Relaxed structures from a DFT study of the gas-phase insertion B(CH3)3 + SiH2 → CH3B(CH3)SiH2CH3

They can include metastable forms and fragments. Learned potentials proposed many of the starting structures.

A free molecule (1 B, 3 C, 11 H and 1 Si atoms, singlet), relaxed in ωB97X-D3(BJ):
16
pbc="F F F"
C 0.066 -1.969 -1.499
H -0.229 -1.349 -2.361
H -0.852 -2.395 -1.064
H 0.682 -2.801 -1.874
Si 0.988 -0.938 -0.227
H 2.251 -0.417 -0.84
H 1.413 -1.815 0.908
B -0.062 0.643 0.484
C 0.488 1.429 1.726
H 1.575 1.359 1.89
H 0.014 0.935 2.599
H 0.173 2.485 1.767
C -1.397 1.095 -0.208
H -1.072 1.734 -1.055
H -2.052 1.722 0.419
H -1.985 0.281 -0.662
